Relaxed point defects in In2CdSnN4 (Pmn21)

Each is one defect in a periodic cell, named by the atoms that it adds and removes. Nearby atoms may have rearranged, and its site needn't be the most stable one. Unless it was free, the lattice is the bulk crystal's, which may come from another functional.

Cd in place of one N atom (Cd9In16N31Sn8, charge +2, atomic moments summing to 0.7 μB), loosely relaxed in r2SCAN+rVV10:
64
Lattice="7.1147 6.0865 -5.7128 7.1147 -6.0865 -5.7128 -7.1147 6.0865 -5.7128" pbc="T T T"
N 7.111 4.9 -15.082
In 5.219 4.125 -14.412
In 9.003 4.124 -14.413
Sn 3.583 7.127 -14.247
Cd 7.111 2.308 -13.477
N 3.551 1.083 -12.24
N 10.672 1.083 -12.242
N 5.5 3.924 -12.23
N 8.72 3.923 -12.231
N 1.708 3.972 -12.206
N 3.573 7.151 -12.195
N 1.668 10.105 -12.112
N 7.112 0.95 -11.744
In 1.757 1.953 -11.472
Cd 3.582 5.004 -11.477
Sn 7.11 4.992 -11.454
In 1.765 8.059 -11.488
In 5.219 1.968 -11.281
In 9.004 1.967 -11.282
N 7.111 -1.19 -9.385
N 7.112 4.922 -9.391
N -1.87 2.018 -9.308
N 1.864 2.019 -9.306
N -1.775 8.025 -9.284
N 1.77 8.024 -9.286
N 3.605 -0.897 -9.223
N 10.616 -0.898 -9.221
N 5.192 2.041 -9.171
N 9.032 2.041 -9.171
N 3.542 5.122 -9.195
Cd 0.002 6.223 -9.219
In 5.319 -2.075 -8.652
Cd 7.111 0.97 -8.677
In 8.902 -2.075 -8.648
Cd -0.002 0.959 -8.591
Sn -3.513 7.096 -8.583
Sn 3.508 7.096 -8.585
Sn 3.526 1.041 -8.533
In -1.835 4.005 -8.546
In 1.831 4.005 -8.54
In 5.332 4.079 -8.546
In 8.892 4.079 -8.547
N 5.395 -2.117 -6.498
N 3.538 1.064 -6.481
N 7.112 0.88 -6.369
N -1.662 3.993 -6.42
N 1.658 3.991 -6.414
N 5.441 4.017 -6.398
N 7.112 -5.211 -6.34
N -0.002 0.87 -6.324
Sn 7.107 -1.146 -5.964
In 5.352 -4.135 -5.76
Cd 3.524 -1.084 -5.766
In 5.345 1.972 -5.773
Cd -3.544 5.047 -5.778
Cd 3.538 5.046 -5.776
In -1.759 1.956 -5.714
In 1.755 1.954 -5.71
Sn -0.002 5.006 -5.732
Sn 7.112 5.007 -5.722
N -1.935 1.975 -3.576
N 1.928 1.975 -3.572
N 3.567 -0.964 -3.483
Cd -0.004 0.981 -2.902

Cd in place of one N atom (Cd9In16N31Sn8, charge +4, atomic moments summing to 0.6 μB), relaxed in r2SCAN+rVV10:
64
Lattice="7.1147 6.0865 -5.7128 7.1147 -6.0865 -5.7128 -7.1147 6.0865 -5.7128" pbc="T T T"
N 7.163 4.995 -15.057
In 8.911 4.019 -14.283
In 5.362 4.083 -14.283
In 1.499 1.875 -12.37
N 3.558 7.331 -12.263
N 10.652 1.101 -12.244
N 3.543 1.189 -12.184
N 1.759 4.008 -12.058
N 5.46 4.036 -12.124
N 8.811 4.036 -12.142
N 1.687 10.172 -12.118
N 7.175 0.883 -12.02
Cd 3.696 5.298 -11.555
In 5.465 1.978 -11.507
In 8.906 2.017 -11.431
Sn 0.048 5.019 -11.395
Sn 7.151 5.006 -11.448
In 1.76 8.137 -11.446
Sn 0.003 11.088 -11.407
Cd 2.98 2.921 -10.31
N 7.121 4.863 -9.398
N 7.109 -1.097 -9.266
N -1.86 2.064 -9.272
N 5.062 2.064 -9.314
N 8.983 2.057 -9.282
N 0.026 4.934 -9.329
N -1.843 8.143 -9.25
N 1.872 8.096 -9.302
N 3.547 5.092 -9.173
N 3.573 -0.972 -9.122
N 10.738 -0.876 -9.132
In 8.968 -1.893 -8.611
Cd 7.114 1.048 -8.562
Sn 10.668 1.107 -8.598
In 8.92 4.08 -8.553
Sn -3.455 7.104 -8.578
Cd 0.02 7.106 -8.578
Sn 3.532 7.138 -8.587
In 5.356 -2.055 -8.514
Cd -0.12 0.941 -8.498
In -1.778 4.079 -8.54
In 5.375 4.071 -8.492
Sn 3.594 0.902 -8.381
In 1.714 4.353 -8.254
N 6.892 -5.282 -6.448
N 5.505 -2.052 -6.379
N 3.541 1.099 -6.362
N 5.46 3.99 -6.37
N -1.666 4.112 -6.394
N 0.015 0.937 -6.256
N 7.133 0.894 -6.304
N 1.683 4.037 -6.197
In 5.292 -4.072 -5.708
Cd 3.581 -1.091 -5.681
In 5.387 1.982 -5.676
In -1.775 2.089 -5.748
Cd -3.565 5.117 -5.687
Cd 3.638 5.102 -5.682
In 1.756 1.988 -5.555
Sn -0.031 5.048 -5.604
N -1.964 2.063 -3.612
N 3.578 -0.937 -3.426
N 1.866 2.029 -3.323
Cd -0.207 0.875 -3.074

Cd in place of one Sn atom (Cd9In16N32Sn7, charge -2), relaxed in r2SCAN+rVV10:
64
Lattice="7.1147 6.0865 -5.7128 7.1147 -6.0865 -5.7128 -7.1147 6.0865 -5.7128" pbc="T T T"
N 7.116 4.941 -15.072
In 5.315 4.076 -14.28
In 8.916 4.076 -14.28
N 3.58 1.101 -12.22
N 10.652 1.1 -12.219
N 1.788 3.98 -12.174
N 3.558 7.232 -12.219
N 5.459 4.061 -12.129
N 8.773 4.061 -12.129
N 1.683 10.176 -12.125
N 7.116 0.945 -11.998
In 1.784 2.03 -11.44
In 5.339 2.027 -11.436
In 8.892 2.027 -11.436
Sn 7.116 5.042 -11.42
Cd 0 5.064 -11.418
Cd 3.531 5.079 -11.44
In 1.754 8.117 -11.436
Sn 0.001 11.13 -11.424
N 7.115 -1.15 -9.394
N 7.116 4.945 -9.358
N -1.895 2.02 -9.272
N 1.896 2.019 -9.272
N 5.217 2.04 -9.286
N 9.014 2.04 -9.286
N -1.909 8.139 -9.272
N 1.91 8.139 -9.272
N 3.563 -0.924 -9.167
N 10.668 -0.924 -9.167
N 0.001 4.982 -9.192
N 3.564 5.149 -9.154
In 5.337 -2.034 -8.556
In 8.893 -2.034 -8.556
Cd 0.001 1.007 -8.597
Sn 3.564 1.043 -8.567
Cd 7.115 0.98 -8.571
Sn 10.667 1.043 -8.567
In -1.77 4.067 -8.58
In 1.771 4.066 -8.581
In 5.326 4.061 -8.564
In 8.905 4.061 -8.563
Sn -3.556 7.123 -8.566
Cd 0 7.099 -8.598
Sn 3.557 7.123 -8.566
N 5.327 -2.107 -6.461
N 3.559 1.146 -6.507
N 7.116 1.092 -6.363
N -1.672 4.033 -6.404
N 1.674 4.033 -6.404
N 5.434 4.089 -6.413
N 7.116 -5.161 -6.287
N 0.001 0.922 -6.31
In 5.333 -4.057 -5.727
Cd 3.585 -1.008 -5.727
In -1.77 2.011 -5.716
In 1.773 2.011 -5.717
In 5.363 2.031 -5.723
Sn 0.001 5.039 -5.745
Cd -3.54 5.076 -5.72
Cd 3.541 5.075 -5.72
N -1.887 2.007 -3.572
N 1.889 2.007 -3.572
N 3.552 -0.937 -3.441
Cd 0.001 1.002 -2.851

Cd in place of one Sn atom (Cd9In16N32Sn7, charge -1, atomic moments summing to 0.8 μB), relaxed in r2SCAN+rVV10:
64
Lattice="7.1147 6.0865 -5.7128 7.1147 -6.0865 -5.7128 -7.1147 6.0865 -5.7128" pbc="T T T"
N 7.115 4.947 -15.071
In 5.318 4.076 -14.287
In 8.912 4.077 -14.287
N 3.578 1.115 -12.223
N 10.653 1.113 -12.222
N 1.753 3.965 -12.184
N 3.551 7.226 -12.213
N 5.444 4.066 -12.127
N 8.787 4.066 -12.127
N 1.687 10.179 -12.126
N 7.115 0.948 -12.002
In 1.778 1.996 -11.427
In 5.343 2.025 -11.431
In 8.888 2.025 -11.432
Sn 7.116 5.048 -11.416
Cd -0.001 5.084 -11.398
Cd 3.521 5.086 -11.438
In 1.751 8.126 -11.434
Sn 0.001 11.122 -11.424
N 7.114 -1.141 -9.394
N 7.115 4.943 -9.359
N -1.896 2.02 -9.269
N 1.898 2.02 -9.268
N 5.217 2.042 -9.285
N 9.014 2.042 -9.285
N -1.904 8.139 -9.273
N 1.906 8.14 -9.272
N 3.566 -0.925 -9.156
N 10.664 -0.925 -9.155
N 0.002 4.979 -9.199
N 3.556 5.148 -9.162
In 5.341 -2.035 -8.59
In 8.887 -2.035 -8.591
Cd 0.001 1.008 -8.591
Sn 3.568 1.046 -8.562
Cd 7.115 0.992 -8.574
Sn 10.663 1.046 -8.562
In -1.769 4.062 -8.57
In 1.771 4.062 -8.569
In 5.325 4.063 -8.564
In 8.906 4.062 -8.564
Sn -3.551 7.122 -8.573
Cd 0.001 7.101 -8.599
Sn 3.553 7.122 -8.572
N 5.366 -2.122 -6.472
N 3.566 1.138 -6.5
N 7.118 1.08 -6.363
N -1.673 4.037 -6.399
N 1.675 4.036 -6.398
N 5.43 4.091 -6.414
N 7.115 -5.166 -6.291
N 0.001 0.925 -6.308
In 5.336 -4.09 -5.715
Cd 3.596 -1.002 -5.726
In -1.772 2.011 -5.717
In 1.775 2.011 -5.717
In 5.367 2.038 -5.722
Sn 0.001 5.044 -5.747
Cd -3.541 5.082 -5.717
Cd 3.542 5.08 -5.717
N -1.889 2.006 -3.57
N 1.89 2.006 -3.57
N 3.56 -0.939 -3.449
Cd 0 0.997 -2.858

Cd in place of one In atom (Cd9In15N32Sn8, charge -1), relaxed in r2SCAN+rVV10:
64
Lattice="7.1147 6.0865 -5.7128 7.1147 -6.0865 -5.7128 -7.1147 6.0865 -5.7128" pbc="T T T"
N 7.11 4.943 -15.082
In 5.325 4.065 -14.287
In 8.901 4.071 -14.295
Sn 3.558 7.13 -14.281
N 3.624 1.098 -12.239
N 10.661 1.149 -12.22
N 1.68 4.135 -12.153
N 3.563 7.236 -12.22
N 5.456 4.06 -12.131
N 8.778 4.058 -12.137
N 1.658 10.137 -12.126
N 7.128 0.937 -12.011
Cd 1.761 2.016 -11.421
In 5.342 2.02 -11.435
In 8.886 2.03 -11.425
Sn 0.014 5.048 -11.434
Sn 7.117 5.048 -11.425
Cd 3.557 5.083 -11.439
In 1.769 8.107 -11.432
N 7.113 -1.135 -9.368
N 7.117 4.945 -9.365
N 0 4.962 -9.365
N -1.897 2.037 -9.274
N 5.225 2.029 -9.275
N 9.005 2.034 -9.269
N -1.887 8.122 -9.276
N 1.895 8.121 -9.276
N 3.561 -0.931 -9.153
N 10.676 -0.926 -9.167
N 1.883 2.033 -9.178
N 3.563 5.164 -9.153
In 5.331 -2.018 -8.569
In 8.902 -2.024 -8.564
Cd 0.001 1.003 -8.594
Sn 3.551 1.048 -8.561
Cd 7.112 0.999 -8.579
In -1.785 4.071 -8.578
In 1.787 4.064 -8.578
In 5.327 4.062 -8.575
In 8.903 4.068 -8.567
Sn -3.551 7.128 -8.561
Cd 0 7.095 -8.579
Sn 3.562 7.136 -8.567
N 3.566 1.12 -6.493
N 5.453 -2.03 -6.415
N 5.434 4.036 -6.422
N -1.659 4.055 -6.422
N 1.668 4.068 -6.413
N 7.038 -5.198 -6.341
N 0 0.933 -6.297
N 7.108 0.945 -6.299
In 5.351 -4.069 -5.721
Cd 3.561 -1.011 -5.727
In -1.765 2.028 -5.718
In 1.779 2.027 -5.734
In 5.34 2.018 -5.712
Sn 7.097 5.044 -5.723
Cd -3.563 5.098 -5.727
Sn 0.001 5.05 -5.714
Cd 3.56 5.093 -5.734
N -1.89 2.038 -3.565
N 1.904 2.036 -3.58
N 3.555 -0.936 -3.454
Cd 0.014 1.01 -2.867

Sn in place of one N atom (Cd8In16N31Sn9, charge +1, atomic moments summing to 1.4 μB), loosely relaxed in r2SCAN+rVV10:
64
Lattice="7.1147 6.0865 -5.7128 7.1147 -6.0865 -5.7128 -7.1147 6.0865 -5.7128" pbc="T T T"
N 7.095 4.878 -15.099
In 5.3 4.002 -14.266
In 8.929 4.092 -14.299
N 3.593 1.094 -12.327
N 1.702 4.153 -12.302
N 10.675 1.17 -12.207
N 8.791 4.045 -12.153
N 3.563 7.222 -12.21
In 1.69 2.023 -12.142
N 5.442 4.043 -12.119
N 1.697 10.15 -12.096
N 7.096 0.959 -12
In 5.297 2.011 -11.409
In 8.88 2.025 -11.428
Sn 0.067 5.049 -11.426
Sn 7.131 4.968 -11.391
Cd 3.555 5.078 -11.433
In 1.79 8.118 -11.405
N 7.106 -1.088 -9.356
Sn 1.474 2.037 -9.448
N 7.133 4.855 -9.355
N -1.961 2.033 -9.269
N 8.973 2.042 -9.279
N 0.011 5.054 -9.347
N -1.851 8.109 -9.291
N 1.917 8.141 -9.261
N 10.745 -0.891 -9.178
N 5.242 2.017 -9.249
N 3.637 5.258 -9.155
N 3.64 -0.986 -9.115
In 8.943 -1.934 -8.743
Cd 7.126 1.022 -8.553
Sn 10.602 1.06 -8.552
In 5.329 4.047 -8.557
In -1.742 4.059 -8.583
In 5.405 -2.027 -8.505
In 8.927 4.054 -8.532
Cd 0.023 7.185 -8.543
Sn 3.611 7.229 -8.548
Sn 3.675 0.957 -8.423
In 1.835 4.498 -8.351
Cd -0.48 0.682 -8.299
N 5.52 -2.059 -6.361
N 3.616 1.077 -6.363
N 5.463 4.026 -6.418
N -1.66 4.075 -6.439
N 7.159 0.932 -6.292
N 1.694 4.116 -6.258
N -0.02 0.905 -6.141
In 5.38 -4.095 -5.7
Cd 3.585 -1.095 -5.719
In 1.796 2.015 -5.72
In 5.411 2.017 -5.706
In -1.807 2.075 -5.706
Sn 7.121 5.041 -5.743
Cd -3.544 5.116 -5.686
Sn -0.047 5.087 -5.682
Cd 3.658 5.138 -5.713
N -1.869 2.093 -3.578
N 3.579 -1.001 -3.465
N 1.916 2.028 -3.505
Cd -0.052 0.924 -3.081
Sn 3.631 0.973 -2.962
N -0.114 0.845 -0.812

Sn in place of one N atom (Cd8In16N31Sn9, charge +3), loosely relaxed in r2SCAN+rVV10:
64
Lattice="7.1147 6.0865 -5.7128 7.1147 -6.0865 -5.7128 -7.1147 6.0865 -5.7128" pbc="T T T"
N 7.111 4.897 -15.094
In 5.238 4.092 -14.45
In 8.985 4.091 -14.452
Sn 3.602 7.083 -14.246
Cd 7.109 2.441 -13.261
N 3.552 1.09 -12.255
N 10.669 1.088 -12.259
N 5.505 3.93 -12.241
N 8.714 3.928 -12.242
N 1.685 3.991 -12.197
N 3.594 7.148 -12.199
N 1.675 10.115 -12.107
N 7.11 1.006 -11.584
In 1.754 8.047 -11.571
In 1.745 1.968 -11.502
Cd 3.569 4.999 -11.506
Sn 7.11 5.027 -11.45
In 5.167 1.983 -11.231
In 9.054 1.981 -11.233
N 7.111 -1.221 -9.427
N 7.112 4.933 -9.395
N -1.862 1.986 -9.336
N 1.854 1.991 -9.331
N -1.691 7.923 -9.322
N 1.691 7.928 -9.33
N 3.598 -0.937 -9.227
N 10.623 -0.94 -9.224
N 3.567 5.124 -9.225
N 5.159 2.036 -9.13
N 9.063 2.035 -9.131
Sn 0.007 6.375 -9.075
Cd 7.111 0.94 -8.728
In 5.34 -2.065 -8.63
In 8.879 -2.067 -8.625
Cd -0.003 0.948 -8.589
Sn -3.503 7.088 -8.595
Sn 3.5 7.09 -8.599
Sn 3.505 0.999 -8.532
In -1.972 3.929 -8.532
In 1.969 3.932 -8.518
In 5.35 4.077 -8.54
In 8.875 4.078 -8.542
N 5.414 -2.1 -6.491
N 3.516 1.062 -6.483
N 7.112 -5.211 -6.362
N 7.112 0.882 -6.444
N -1.655 4.008 -6.449
N 1.653 4.003 -6.437
N 5.435 4.026 -6.392
N -0.003 0.896 -6.323
Sn 7.104 -1.12 -5.852
In 5.356 1.959 -5.852
In 5.361 -4.122 -5.793
Cd 3.535 -1.088 -5.795
Sn -0.001 5.043 -5.765
Cd -3.538 5.058 -5.779
Cd 3.535 5.059 -5.775
In -1.758 1.976 -5.706
In 1.753 1.972 -5.7
Sn 7.113 5.017 -5.734
N -1.958 1.991 -3.575
N 1.954 1.99 -3.57
N 3.543 -0.962 -3.513
Cd -0.003 0.997 -2.916

Sn in place of one N atom (Cd8In16N31Sn9, charge +5), loosely relaxed in r2SCAN+rVV10:
64
Lattice="7.1147 6.0865 -5.7128 7.1147 -6.0865 -5.7128 -7.1147 6.0865 -5.7128" pbc="T T T"
N 7.111 4.924 -15.112
In 5.308 4.09 -14.399
In 8.915 4.091 -14.399
Sn 3.642 7.093 -14.244
Cd 7.113 2.207 -13.259
N 3.528 1.106 -12.242
N 10.694 1.107 -12.242
N 5.506 3.905 -12.224
N 8.718 3.906 -12.225
N 1.749 3.987 -12.243
N 3.595 7.131 -12.196
N 1.661 10.125 -12.128
In 1.838 8.111 -11.564
N 7.111 0.97 -11.45
In 1.726 1.985 -11.472
Cd 3.581 5.008 -11.462
Sn 7.112 4.989 -11.453
In 5.128 2.008 -11.224
In 9.095 2.008 -11.224
Sn -0.005 6.478 -9.593
N 7.112 4.916 -9.398
N -1.848 2.043 -9.306
N 1.841 2.041 -9.306
N -1.684 7.933 -9.295
N 1.676 7.932 -9.294
N 3.511 -0.923 -9.249
N 10.713 -0.922 -9.247
N 3.508 5.11 -9.187
N 7.112 -1.208 -9.083
N 5.136 2.042 -9.103
N 9.086 2.041 -9.102
Cd 7.11 1.123 -8.91
In 5.145 -2.158 -8.704
In 9.079 -2.158 -8.704
Cd -0.004 0.951 -8.608
In 5.326 4.109 -8.555
In 8.899 4.108 -8.554
Sn -3.489 7.069 -8.575
Sn 3.483 7.069 -8.575
Sn 3.466 1.005 -8.531
In -1.871 3.983 -8.472
In 1.869 3.979 -8.47
Sn 7.112 -1.133 -6.712
N 5.36 -2.1 -6.529
N 3.513 1.044 -6.483
N 7.111 -5.192 -6.357
N 5.449 4.038 -6.416
N -0.004 0.857 -6.346
N -1.637 4.022 -6.342
N 1.632 4.021 -6.341
N 7.112 0.794 -5.965
In 5.27 2.025 -5.851
In 5.382 -4.102 -5.759
Cd -3.568 5.076 -5.79
Cd 3.563 5.076 -5.789
Cd 3.528 -1.078 -5.749
In -1.74 1.936 -5.728
In 1.732 1.934 -5.727
Sn 7.112 5.033 -5.739
Sn -0.002 5.016 -5.577
N -1.968 1.921 -3.604
N 1.959 1.92 -3.602
N 3.6 -0.976 -3.474
Cd -0.005 0.977 -2.904

Sn in place of one N atom (Cd8In16N31Sn9, charge -1), loosely relaxed in r2SCAN+rVV10:
64
Lattice="7.1147 6.0865 -5.7128 7.1147 -6.0865 -5.7128 -7.1147 6.0865 -5.7128" pbc="T T T"
N 7.098 4.814 -15.216
Sn 3.585 7.143 -14.252
In 5.357 4.039 -14.242
In 8.838 4.039 -14.239
N 3.534 1.071 -12.234
N 10.66 1.072 -12.234
N 3.425 7.234 -12.199
N 1.671 10.103 -12.172
N 5.389 3.858 -12.092
N 8.804 3.859 -12.089
N 1.654 4.129 -12.129
N 7.097 0.875 -11.996
In 1.814 2.087 -11.577
Cd 3.606 5.094 -11.459
In 5.306 1.872 -11.387
In 8.888 1.872 -11.386
Sn -0.016 5.045 -11.374
In 1.684 8.103 -11.404
Sn 7.096 4.781 -11.349
N 7.097 -1.161 -9.372
N -2.012 2.108 -9.434
N 1.978 2.112 -9.436
Cd -0.016 1.008 -9.307
N -0.018 4.933 -9.319
N 7.097 4.862 -9.272
N -1.891 8.099 -9.266
N 1.857 8.1 -9.266
N 5.21 1.957 -9.247
N 8.984 1.956 -9.246
N 3.542 5.141 -9.191
N 3.48 -0.925 -9.095
N 10.713 -0.927 -9.096
Cd 7.096 0.972 -8.553
In -1.818 4.045 -8.558
In 1.782 4.047 -8.555
In 5.265 4 -8.596
In 8.93 3.999 -8.596
Sn -3.533 7.089 -8.559
Sn 3.499 7.089 -8.559
In 5.292 -1.947 -8.545
In 8.901 -1.95 -8.546
Sn 3.493 1.06 -8.54
Cd -0.017 7.07 -8.541
Sn -0.017 1.052 -6.712
N 3.655 1.15 -6.487
N 5.411 4.017 -6.46
N 5.427 -1.957 -6.415
N -1.789 4.199 -6.403
N 1.753 4.2 -6.399
N 7.097 -5.147 -6.269
N 7.098 0.902 -6.289
In 5.266 -3.998 -5.862
Sn 7.099 4.983 -5.842
Cd 3.473 -0.989 -5.747
In 5.397 2.017 -5.692
Sn -0.019 4.994 -5.719
In -2.052 2.201 -5.581
In 2.019 2.203 -5.581
Cd -3.676 5.116 -5.647
Cd 3.642 5.116 -5.648
N 3.536 -0.946 -3.479
N -1.961 2.079 -3.431
N 1.926 2.077 -3.432
Cd -0.019 0.99 -2.976

Sn in place of one N atom (Cd8In16N31Sn9, charge +2, atomic moments summing to 2.1 μB), loosely relaxed in r2SCAN+rVV10:
64
Lattice="7.1147 6.0865 -5.7128 7.1147 -6.0865 -5.7128 -7.1147 6.0865 -5.7128" pbc="T T T"
N 7.092 4.884 -15.079
In 5.299 4.003 -14.264
In 8.908 4.067 -14.286
N 3.633 1.068 -12.341
In 1.748 2.026 -12.301
N 1.695 4.154 -12.279
N 10.677 1.167 -12.206
N 3.56 7.221 -12.203
N 5.437 4.046 -12.116
N 8.782 4.043 -12.143
N 1.691 10.151 -12.098
N 7.106 0.955 -12.01
In 5.314 2.014 -11.424
In 8.884 2.021 -11.424
Sn 7.124 4.968 -11.381
Sn 0.049 5.06 -11.429
Cd 3.555 5.081 -11.422
In 1.783 8.117 -11.412
Sn 0.014 11.126 -11.429
Sn 1.463 2.031 -9.551
N 7.089 -1.077 -9.356
N -1.929 2.027 -9.257
N 5.233 2.026 -9.259
N 8.989 2.043 -9.275
N 7.131 4.862 -9.339
N 0.013 5.018 -9.35
N -1.837 8.114 -9.322
N 1.911 8.13 -9.267
N 10.747 -0.887 -9.172
N 3.615 -1.003 -9.123
N 3.624 5.246 -9.147
In 8.936 -1.89 -8.744
Cd 7.138 1.032 -8.558
In -1.748 4.052 -8.573
In 5.323 4.057 -8.553
Cd 0.024 7.168 -8.555
In 5.4 -2.033 -8.506
Sn 3.707 0.924 -8.456
Sn 10.623 1.063 -8.543
In 8.93 4.055 -8.532
Sn 3.597 7.218 -8.546
Cd -0.428 0.691 -8.276
In 1.832 4.471 -8.339
N 7.046 -5.197 -6.421
N 5.501 -2.042 -6.366
N 3.576 1.112 -6.412
N -1.665 4.068 -6.432
N 5.466 4.054 -6.419
N 7.144 0.937 -6.303
N 1.688 4.103 -6.244
N -0.02 0.908 -6.114
In 5.355 -4.071 -5.693
Cd 3.566 -1.078 -5.741
In 1.773 2.02 -5.668
In 5.399 2.038 -5.736
In -1.813 2.071 -5.695
Cd -3.55 5.101 -5.695
Sn -0.055 5.087 -5.685
Cd 3.651 5.142 -5.706
N -1.872 2.084 -3.561
N 3.582 -1.012 -3.491
N 1.923 2.029 -3.422
Cd -0.08 0.91 -3.048
Sn 3.677 0.952 -2.978

Sn in place of one N atom (Cd8In16N31Sn9, charge +4, atomic moments summing to 0.7 μB), loosely relaxed in r2SCAN+rVV10:
64
Lattice="7.1147 6.0865 -5.7128 7.1147 -6.0865 -5.7128 -7.1147 6.0865 -5.7128" pbc="T T T"
N 7.111 4.913 -15.089
In 5.244 4.126 -14.415
In 8.979 4.127 -14.414
Sn 3.61 7.091 -14.249
Cd 7.11 2.407 -13.228
N 3.569 1.069 -12.251
N 10.654 1.068 -12.252
N 1.753 3.931 -12.23
N 5.509 3.925 -12.216
N 8.712 3.925 -12.216
N 3.601 7.129 -12.202
N 1.666 10.108 -12.125
N 7.111 0.99 -11.554
In 1.826 8.081 -11.561
In 1.762 1.905 -11.493
Cd 3.586 5.001 -11.483
Sn 7.111 5.03 -11.439
In 5.161 1.984 -11.216
In 9.062 1.983 -11.217
N 7.111 -1.216 -9.371
N 7.111 4.93 -9.387
Sn 0.001 6.632 -9.395
N -1.874 1.998 -9.336
N 1.866 2 -9.335
N -1.757 8.027 -9.306
N 1.755 8.031 -9.309
N 3.591 -0.92 -9.245
N 10.629 -0.922 -9.243
N 3.531 5.131 -9.214
N 5.183 2.031 -9.091
N 9.04 2.03 -9.092
Cd 7.111 0.957 -8.818
In 5.299 -2.088 -8.673
In 8.921 -2.088 -8.67
Cd -0.003 0.963 -8.606
In -1.867 3.977 -8.585
In 1.863 3.977 -8.579
In 5.329 4.103 -8.552
In 8.894 4.102 -8.553
Sn -3.511 7.097 -8.591
Sn 3.506 7.098 -8.592
Sn 3.497 1.005 -8.535
N 5.352 -2.157 -6.52
N 3.509 1.043 -6.488
N -1.641 4.012 -6.472
N 1.634 4.011 -6.468
N 7.112 -5.227 -6.367
N 5.443 4.021 -6.41
N -0.002 0.889 -6.343
Sn 7.109 -1.337 -5.968
N 7.113 0.759 -5.869
In 5.346 -4.183 -5.781
Cd 3.521 -1.085 -5.771
In 5.286 1.994 -5.847
Cd -3.532 5.036 -5.797
Cd 3.525 5.035 -5.795
In -1.746 1.976 -5.734
In 1.742 1.974 -5.732
Sn -0.003 5.029 -5.737
Sn 7.112 5.002 -5.725
N -1.948 1.972 -3.6
N 1.942 1.972 -3.597
N 3.577 -0.955 -3.501
Cd -0.004 0.995 -2.92

Sn in place of one Cd atom (Cd7In16N32Sn9, charge +2), relaxed in r2SCAN+rVV10:
64
Lattice="7.1147 6.0865 -5.7128 7.1147 -6.0865 -5.7128 -7.1147 6.0865 -5.7128" pbc="T T T"
N 7.117 5.097 -15.025
In 5.303 4.049 -14.279
In 8.932 4.049 -14.278
Sn 3.555 7.105 -14.261
N 3.558 1.138 -12.218
N 10.678 1.138 -12.218
N 3.569 7.222 -12.212
N 1.674 4.053 -12.125
N 5.448 4.059 -12.136
N 8.788 4.059 -12.135
N 1.664 10.145 -12.114
N 7.118 0.936 -12.005
In 1.779 2.029 -11.46
In 5.345 2.022 -11.433
In 8.89 2.022 -11.433
Sn 7.118 5.019 -11.44
Cd 3.559 5.082 -11.43
In 1.767 8.101 -11.439
N 7.117 -1.127 -9.354
N 0.002 4.941 -9.375
N 7.117 4.975 -9.383
N 5.178 2.053 -9.278
N 9.057 2.053 -9.277
N -1.876 8.127 -9.281
N 1.882 8.127 -9.281
N 3.558 -0.935 -9.168
N 10.677 -0.935 -9.168
N -1.755 1.949 -9.223
N 1.76 1.95 -9.223
N 3.545 5.144 -9.151
In 5.336 -2.025 -8.575
In 8.899 -2.025 -8.575
Sn 0.003 0.985 -8.602
Cd 7.117 1.021 -8.602
In -1.771 4.086 -8.562
In 1.776 4.086 -8.562
In 5.331 4.081 -8.568
In 8.904 4.08 -8.568
Sn -3.545 7.127 -8.573
Cd 0.003 7.08 -8.575
Sn 3.551 7.128 -8.573
Sn 3.565 1.018 -8.549
N 0.004 0.922 -6.487
N 3.552 1.135 -6.5
N 5.447 -2.033 -6.412
N -1.652 4.048 -6.418
N 1.658 4.048 -6.418
N 5.456 4.058 -6.401
N 7.118 -5.145 -6.266
N 7.118 0.93 -6.323
In 5.342 -4.058 -5.747
Cd 3.562 -1.004 -5.717
Sn 7.118 -1.038 -5.725
In -1.783 2.037 -5.709
In 1.789 2.037 -5.709
In 5.354 2.015 -5.726
Cd -3.546 5.083 -5.735
Sn 0.003 5.051 -5.701
Cd 3.552 5.083 -5.736
Sn 7.117 5.052 -5.734
N -1.883 2.018 -3.567
N 1.889 2.018 -3.567
N 3.574 -0.943 -3.438
Cd 0.003 1.01 -2.846

Sn in place of one In atom (Cd8In15N32Sn9, charge +1), relaxed in r2SCAN+rVV10:
64
Lattice="7.1147 6.0865 -5.7128 7.1147 -6.0865 -5.7128 -7.1147 6.0865 -5.7128" pbc="T T T"
N 7.121 4.959 -15.072
In 5.332 4.069 -14.289
In 8.904 4.062 -14.278
N 10.683 1.128 -12.219
N 3.501 1.178 -12.205
N 3.555 7.215 -12.219
N 1.653 3.987 -12.109
N 5.45 4.053 -12.134
N 8.785 4.057 -12.124
N 1.675 10.144 -12.137
N 7.104 0.929 -12.016
Sn 1.775 2.026 -11.432
In 5.355 2.033 -11.422
In 8.887 2.02 -11.435
Sn 7.117 5.046 -11.426
Cd 3.57 5.09 -11.441
In 1.776 8.111 -11.427
Sn 0.021 11.124 -11.416
N 7.118 -1.136 -9.358
N 1.904 2.037 -9.353
N -0.001 4.944 -9.361
N 7.114 4.959 -9.361
N -1.888 2.031 -9.276
N 5.225 2.039 -9.273
N 9.009 2.033 -9.28
N -1.896 8.119 -9.271
N 1.89 8.12 -9.271
N 3.555 -0.928 -9.164
N 3.555 5.152 -9.164
N 10.669 -0.933 -9.147
In 5.326 -2.021 -8.58
In 8.903 -2.021 -8.587
Cd -0.006 1.003 -8.576
Sn 3.573 1.038 -8.577
Cd 7.121 1.006 -8.588
Sn 10.671 1.045 -8.571
In -1.788 4.063 -8.568
In 1.787 4.079 -8.572
In 5.33 4.072 -8.572
In 8.9 4.063 -8.582
Cd 0 7.089 -8.586
Sn 3.555 7.128 -8.571
N 3.552 1.157 -6.521
N 5.446 -2.028 -6.423
N 1.664 4.049 -6.425
N -1.669 4.059 -6.413
N 5.463 4.074 -6.413
N 7.179 -5.119 -6.272
N 0.002 0.935 -6.309
N 7.124 0.923 -6.303
In 5.333 -4.05 -5.714
Cd 3.554 -0.989 -5.726
Sn 7.097 -1.041 -5.703
In -1.773 2.021 -5.717
In 1.764 2.024 -5.711
In 5.35 2.028 -5.722
Sn 0.001 5.043 -5.711
Cd -3.553 5.072 -5.726
Cd 3.555 5.079 -5.72
N -1.893 2.031 -3.559
N 1.883 2.033 -3.555
N 3.56 -0.925 -3.434
Cd -0.009 1.004 -2.884
Sn 3.549 1.047 -2.873
